Relaxed surfaces of Ba2Ir3O8 (R-3m)

Miller indices refer to the conventional cell with roughly a = 6.4 Å, c = 16.9 Å. A slab's termination, or an adsorbate's site, needn't be the most stable one. Unless it was free, the lattice is the bulk crystal's, which may come from another functional.

A (11-23) slab (16 Ba, 24 Ir and 64 O atoms), relaxed in r2SCAN:
104
Lattice="11.1261 0 0 -3.7095 12.8265 0 0 0 27.8917" pbc="T T F"
O 7.272 12.187 8.364
O 4.106 12.549 8.427
O 9.132 6.134 8.543
Ir 9.462 0.488 9.052
O 5.729 1.882 9.278
O -0.223 1.687 9.433
Ba 1.74 9.545 9.411
O 1.095 12.068 9.413
Ba 3.586 3.174 9.529
O 3.918 8.375 9.475
O 2.966 5.711 9.634
Ba 5.75 10.18 9.631
Ir 6.471 0.251 9.826
Ba 7.559 3.967 9.818
O 6.338 7.363 9.791
Ir 0.799 0.073 9.86
Ir -0.956 6.331 9.919
O 8.107 1.456 10.121
Ir 4.639 6.731 10.071
O 2.574 0.823 10.413
O 0.787 7.184 10.461
O -1.861 11.224 10.598
O 3.507 11.403 10.667
O 0.066 4.824 10.817
O 5.398 4.951 10.77
Ir -0.009 12.11 11.061
Ir 1.876 5.684 11.275
O 5.492 0.151 11.631
O 1.075 10.551 11.72
O 0.34 0.097 11.769
O -1.591 6.444 11.764
O 3.674 6.512 11.815
O 2.949 4.142 11.939
O 6.562 10.361 12.131
Ba 7.275 7.714 12.22
O 8.457 3.918 12.302
Ba 9.259 1.334 12.36
Ir -2.776 11.203 12.496
Ir 2.772 11.308 12.494
Ir -0.908 4.795 12.672
Ir 4.672 4.877 12.665
Ba 0.028 8.446 12.71
Ba 1.938 1.974 12.797
O -1.019 12.125 12.781
O 0.782 5.819 12.934
O 4.491 12.013 13.239
O -2.164 9.52 13.338
O 6.419 5.584 13.366
O 3.682 9.652 13.361
O -0.195 3.176 13.546
O 5.566 3.234 13.538
Ir 5.549 10.427 13.86
Ir 7.439 4.007 14.035
O 2.056 11.257 14.35
O 7.422 11.2 14.358
O 9.306 4.782 14.535
O 6.569 8.85 14.53
O 4.026 4.914 14.558
O 8.497 2.42 14.657
O 1.08 8.614 14.962
O 2.88 2.309 15.114
Ba -0.076 12.46 15.099
Ba 1.834 5.988 15.186
Ir 2.769 9.639 15.224
Ir 8.316 9.557 15.23
Ir 10.215 3.125 15.401
Ir 4.638 3.231 15.4
Ba 7.438 0.273 15.537
O 4.531 10.516 15.594
Ba 5.713 6.72 15.676
O 6.426 4.073 15.764
O -1.088 10.292 15.956
O 5.231 1.51 16.126
O -1.813 7.922 16.08
O 3.453 7.99 16.132
O 0.786 3.883 16.175
O 0.079 1.456 16.264
Ir -0.014 8.75 16.621
Ir 1.871 2.324 16.835
O 7.59 9.484 17.126
O 1.796 9.61 17.079
O 9.481 3.031 17.228
O 3.722 3.21 17.297
O 1.075 7.25 17.435
O 2.997 0.784 17.482
O 8.591 0.152 17.775
Ir 8.349 7.703 17.825
Ir 4.772 1.534 18.035
Ir 2.818 8.103 17.977
Ir 10.227 1.356 18.07
O 6.65 7.071 18.104
Ba 5.429 10.466 18.077
Ba 7.238 4.254 18.265
O -1.105 8.723 18.262
O 9.069 6.059 18.421
Ba -1.725 11.26 18.366
O 0.766 2.366 18.483
Ba 0.121 4.89 18.485
O 2.085 12.748 18.462
O 7.258 12.552 18.619
Ir 7.236 1.12 18.844
O 3.856 8.3 19.353
O 8.882 1.886 19.468
O 5.716 2.247 19.531

A (0001) slab (4 Ba, 6 Ir and 16 O atoms), relaxed in r2SCAN:
26
Lattice="6.4252 0 0 -3.215 5.563 0 0 0 26.1265" pbc="T T F"
Ba 6.421 0.002 8.197
O 1.826 1.056 9.329
O 4.595 1.056 9.312
O 3.21 3.453 9.329
O -0.01 3.714 9.299
Ir 3.209 0.009 10.276
Ir 1.605 2.782 10.277
Ir 4.808 2.78 10.276
O 3.212 1.854 11.248
O -0.008 2.101 11.24
O 1.387 4.519 11.24
O -1.402 4.517 11.26
Ba 6.422 0.002 12.698
Ba -0.004 3.71 13.429
O 0.001 1.612 14.887
O 3.206 1.858 14.879
O -1.821 4.759 14.867
O 1.815 4.756 14.887
Ir 4.813 0.93 15.849
Ir 1.61 0.932 15.851
Ir 3.209 3.703 15.851
O 3.208 0.259 16.798
O 1.823 2.656 16.815
O 4.591 2.656 16.798
O -3.212 5.561 16.828
Ba -0.004 3.71 17.929

A (10-11) slab (8 Ba, 12 Ir and 32 O atoms), relaxed in r2SCAN:
52
Lattice="6.4252 0 0 -0.0077 11.7088 0 0 0 27.5129" pbc="T T F"
O 3.206 8.902 8.558
O 6.413 8.888 8.624
Ir 1.584 10.049 8.844
O 6.407 11.248 8.791
Ir 4.817 10.048 8.852
O 3.204 11.378 9.023
Ba 6.4 1.849 10.023
Ba 3.248 6.63 9.952
O 1.37 4.449 10.204
O 5.1 4.249 10.381
O 1.852 10.174 10.718
O 4.563 10.175 10.73
Ir 3.198 11.466 11.149
Ir 0.033 5.334 11.188
O 1.768 1.069 11.716
O 4.616 1.077 11.724
Ba 3.164 3.328 11.805
O 1.498 6.648 11.845
O 5.019 6.635 11.843
Ba 0.012 8.895 11.902
O 0.009 5.166 13.218
O 3.191 11.243 13.171
O 6.4 11.266 13.378
O 3.227 5.206 13.513
Ir 1.583 0.71 13.697
Ir 4.809 0.711 13.692
Ir 1.614 6.348 13.819
Ir 4.84 6.349 13.814
O 3.195 1.853 13.996
O 0.015 7.501 14.134
O 6.414 1.893 14.293
O 3.224 7.525 14.34
Ba 6.403 9.874 15.611
O 1.407 0.423 15.668
O 4.926 0.412 15.666
Ba 3.257 3.731 15.705
O 1.807 5.981 15.787
O 4.654 5.99 15.794
Ir 6.392 1.724 16.323
Ir 3.217 7.301 16.362
O 1.853 8.593 16.781
O 4.562 8.595 16.793
O 1.326 2.805 17.134
O 5.054 2.617 17.302
Ba 0.022 5.209 17.488
Ba 3.176 0.43 17.56
O 3.21 7.389 18.487
O 0.007 7.519 18.718
Ir 1.597 8.719 18.659
Ir 4.83 8.718 18.667
O 0.001 9.88 18.889
O 3.208 9.866 18.953

A (20-25) slab (12 Ba, 18 Ir and 48 O atoms), relaxed in r2SCAN:
78
Lattice="6.4252 0 0 -3.2227 14.4688 0 0 0 27.6855" pbc="T T F"
Ba -0.146 11.219 7.992
O -1.275 6.613 8.087
O 0.026 1.767 8.393
O 3.236 13.904 8.458
Ir 1.611 0.608 8.638
Ir 4.87 0.603 8.632
O 3.242 1.95 8.566
O 0.015 13.858 8.58
O 1.201 6.545 8.773
Ir -0.125 7.846 8.809
O -1.526 9.26 8.815
O 1.275 9.318 8.805
Ba 0.018 4.239 8.883
Ba 3.347 6.28 9.932
O 4.578 1.127 10.468
O 1.88 1.16 10.471
O -0.066 11.012 10.499
Ir 3.243 2.58 10.575
O 1.852 4.012 10.714
O 4.657 3.989 10.721
O -0.032 8.526 10.705
Ir -1.677 9.825 10.732
Ir 1.564 9.84 10.711
O 3.175 11.165 10.78
O 3.142 8.65 10.864
Ba -0.018 13.356 11.316
Ba 0.002 0.749 12.22
O 3.246 3.056 12.597
O 3.253 5.561 12.571
O 1.792 10.279 12.637
Ir 1.642 4.393 12.678
Ir 4.854 4.385 12.678
O -1.867 10.282 12.659
O 0.039 3.212 12.805
O 0.031 5.721 12.806
Ir 3.173 11.672 12.839
O -1.845 13.101 13.047
O 1.783 13.102 13.054
Ba 3.208 8.005 13.371
Ba -0.006 9.825 14.319
O 1.418 4.727 14.634
O 5.047 4.728 14.64
Ir 0.029 6.157 14.849
O 6.386 0.15 14.882
O 3.17 12.109 14.881
O -1.357 7.547 15.03
Ir -1.652 13.445 15.009
Ir 1.559 13.438 15.01
O 3.178 0.305 15.09
O 1.41 7.551 15.052
O -0.052 12.269 15.117
Ba -0.003 2.612 15.467
Ba 3.22 4.473 16.372
O 0.06 9.18 16.825
O 0.027 6.664 16.908
Ir -1.546 8.004 16.957
Ir 1.638 7.989 16.978
O 3.234 9.303 16.983
O -1.455 13.842 16.967
O 1.35 13.819 16.974
Ir 3.182 0.782 17.112
O 1.846 2.235 17.22
O 4.545 2.202 17.216
O 3.268 6.817 17.19
Ba -0.144 11.551 17.755
Ba 3.185 13.591 18.805
O 1.928 8.513 18.884
O -1.698 8.568 18.874
Ir 3.328 9.983 18.879
O 2.003 11.285 18.911
Ir 4.815 2.754 19.05
O 3.183 1.412 19.122
Ir 1.555 2.758 19.056
O 3.188 3.972 19.109
O -0.033 3.927 19.23
O -0.025 1.594 19.293
O -1.946 11.216 19.601
Ba 3.348 6.61 19.697

A (11-26) slab (20 Ba, 30 Ir and 80 O atoms), relaxed in r2SCAN with the first 48 atoms held:
130
Lattice="11.1261 0 0 -3.7068 16.9791 0 0 0 26.1791" pbc="T T F"
Ir 4.636 3.03 11.219
Ir 10.199 3.03 11.219
Ir 2.782 11.519 11.219
Ir 8.345 11.519 11.219
O 0.003 1.195 11.543
O 5.31 1.18 11.536
O -2.106 9.67 11.536
O 3.712 9.685 11.543
O 6.364 3.829 11.81
O -1.052 12.319 11.81
Ba 1.853 5.804 11.976
Ba 5.563 14.293 11.976
O 0.8 3.502 12.102
O 4.509 11.992 12.102
Ir 1.853 1.815 12.269
Ir 5.563 10.304 12.269
O 2.907 0.127 12.437
O 6.617 8.616 12.437
Ba 5.563 6.315 12.563
Ba -1.853 14.804 12.563
O 1.052 8.29 12.729
O 4.762 16.779 12.729
O 3.704 2.434 12.995
O 9.523 2.449 13.003
O 2.106 10.938 13.003
O 7.414 10.923 12.995
Ir 4.634 0.599 13.32
Ir 10.197 0.599 13.32
Ir 2.781 9.089 13.32
Ir 8.344 9.089 13.32
O 3.455 7.24 13.637
O 9.274 7.255 13.644
O 1.858 15.744 13.644
O 7.165 15.729 13.637
O 0.8 1.399 13.911
O 4.509 9.888 13.911
Ba 7.415 3.374 14.077
Ba -0.002 11.863 14.077
O 6.362 1.072 14.203
O -1.055 9.562 14.203
Ir -0.001 7.874 14.371
Ir 3.708 16.363 14.371
O 1.052 6.186 14.538
O 4.762 14.675 14.538
Ba -0.001 3.884 14.664
Ba 3.709 12.374 14.664
O 6.614 5.859 14.83
O -0.802 14.349 14.83
O 3.057 5.136 8.19
O 6.767 13.626 8.19
O 4.542 7.193 8.365
O -2.874 15.683 8.365
O 9.498 0.111 8.532
Ba 1.701 3.05 8.47
O 2.081 8.6 8.532
Ba 5.411 11.541 8.47
O 8.442 4.971 8.7
Ir 2.576 6.932 8.739
O 1.026 13.46 8.7
Ir 6.286 15.422 8.74
O -1.437 7.409 8.776
O 2.272 15.899 8.777
Ir 4.708 5.53 9.229
Ir -2.709 14.02 9.23
Ir -1.011 5.684 9.274
Ir 2.699 14.173 9.274
O 5.615 3.672 9.458
O -0.199 3.841 9.54
O -1.802 12.162 9.458
O 3.51 12.33 9.54
O 0.889 6.38 9.659
O 4.598 14.87 9.658
Ba 7.478 8.261 9.811
Ba 0.061 16.751 9.812
O 6.415 6.026 10.129
O -1.002 14.515 10.129
Ir 7.465 4.312 10.221
Ir 0.049 12.801 10.222
Ba 7.554 0.412 10.32
O 8.517 2.676 10.33
Ba 0.137 8.901 10.321
O 1.101 11.166 10.33
O 2.885 2.217 10.568
O 6.595 10.706 10.568
O 3.965 4.843 10.919
O 7.674 13.333 10.919
O 9.326 4.896 10.994
O 1.91 13.386 10.994
O 3.916 0.046 15.104
O 9.281 0.008 15.1
O 1.864 8.498 15.1
O 7.625 8.535 15.104
Ir 2.79 6.647 15.399
Ir 8.319 6.691 15.445
Ir 6.5 15.137 15.399
Ir 0.903 15.181 15.445
O 3.695 4.809 15.608
O 7.405 13.299 15.608
O 9.059 4.85 15.869
O 1.643 13.339 15.869
O -1.023 7.448 16.08
O 2.687 15.937 16.08
Ba 1.614 0.879 16.306
O 4.496 7.047 16.31
Ba 5.323 9.369 16.306
O -2.921 15.536 16.31
Ir 5.502 5.422 16.415
Ir -1.914 13.911 16.415
O 6.626 3.728 16.523
O -0.79 12.217 16.523
Ba 5.511 1.372 16.764
Ba -1.905 9.862 16.764
O 1.004 3.48 16.954
O 4.714 11.97 16.954
O 2.202 5.943 17.165
O 7.309 6.051 17.178
O 5.911 14.433 17.165
O -0.107 14.54 17.178
Ir 2.849 4.029 17.264
Ir 6.559 12.518 17.264
Ir 8.222 4.249 17.564
Ir 0.805 12.739 17.564
O 3.293 2.248 17.659
O 7.002 10.738 17.659
O 4.604 4.59 17.884
Ba -0.067 5.72 17.858
O -2.813 13.08 17.884
Ba 3.643 14.209 17.858
O 9.052 3.715 18.985
O 1.636 12.204 18.986
